Relaxed crystal structures

BaNpN2 (P63/mmc), relaxed in r2SCAN:
{"group": "P6_3/mmc", "cell": {"a": 3.59, "c": 12.739}, "sites": [["Ba", "2c", "1/3", "2/3", 0.25], ["Np", "2a", 0, 0, 0], ["N", "4f", "1/3", "2/3", 0.5929]]}

UTaN2 (P63/mmc), relaxed in r2SCAN:
{"group": "P6_3/mmc", "cell": {"a": 3.114, "c": 11.778}, "sites": [["Ta", "2c", "1/3", "2/3", 0.25], ["U", "2a", 0, 0, 0], ["N", "4f", "1/3", "2/3", 0.642]]}

UTaN2 (P63/mmc), no spin, relaxed in r2SCAN:
{"group": "P6_3/mmc", "cell": {"a": 3.052, "c": 11.893}, "sites": [["Ta", "2c", "1/3", "2/3", 0.25], ["U", "2a", 0, 0, 0], ["N", "4f", "1/3", "2/3", 0.6413]]}

UVN2 (Pnma), relaxed in r2SCAN:
{"group": "Pnma", "cell": {"a": 5.492, "b": 3.155, "c": 10.622}, "sites": [["U", "4c", 0.0748, 0.25, 0.1432], ["V", "4c", 0.4302, 0.25, 0.9022], ["N", "4c", 0.1694, 0.25, 0.7545], ["N", "4c", 0.7376, 0.25, 1.0078]]}

UTaN2 (Pnma), relaxed in r2SCAN:
{"group": "Pnma", "cell": {"a": 5.702, "b": 3.237, "c": 10.977}, "sites": [["U", "4c", 0.0777, 0.25, 0.1425], ["Ta", "4c", 0.4302, 0.25, 0.8967], ["N", "4c", 0.1672, 0.25, 0.7557], ["N", "4c", 0.757, 0.25, 0.0072]]}

UWN2 (Pnma), relaxed in r2SCAN:
{"group": "Pnma", "cell": {"a": 5.7, "b": 3.175, "c": 10.863}, "sites": [["U", "4c", 0.068, 0.25, 0.1462], ["W", "4c", 0.4418, 0.25, 0.9009], ["N", "4c", 0.1765, 0.25, 0.7542], ["N", "4c", 0.7554, 0.25, 0.0072]]}

HfWN2 (P63/mmc), relaxed in r2SCAN:
{"group": "P6_3/mmc", "cell": {"a": 2.91, "c": 11.826}, "sites": [["W", "2c", "1/3", "2/3", 0.25], ["Hf", "2a", 0, 0, 0], ["N", "4f", "1/3", "2/3", 0.6412]]}

HfWN2 (P63/mmc), relaxed in r2SCAN:
{"group": "P6_3/mmc", "cell": {"a": 2.899, "c": 11.955}, "sites": [["W", "2b", 0, 0, 0.25], ["Hf", "2a", 0, 0, 0], ["N", "4f", "1/3", "2/3", 0.6397]]}

UTaN2 (P63/mmc), relaxed in r2SCAN:
{"group": "P6_3/mmc", "cell": {"a": 3.009, "c": 12.505}, "sites": [["Ta", "2b", 0, 0, 0.25], ["U", "2a", 0, 0, 0], ["N", "4f", "1/3", "2/3", 0.6435]]}

ScTaN2 (P63/mmc), relaxed in r2SCAN:
{"group": "P6_3/mmc", "cell": {"a": 3.031, "c": 11.131}, "sites": [["Ta", "2b", 0, 0, 0.25], ["Sc", "2a", 0, 0, 0], ["N", "4f", "1/3", "2/3", 0.6259]]}

UTaN2 (P-6m2), relaxed in r2SCAN:
{"group": "P-6m2", "cell": {"a": 3.141, "c": 5.871}, "sites": [["U", "1a", 0, 0, 0], ["Ta", "1d", "1/3", "2/3", 0.5], ["N", "2i", "2/3", "1/3", 0.2832]]}
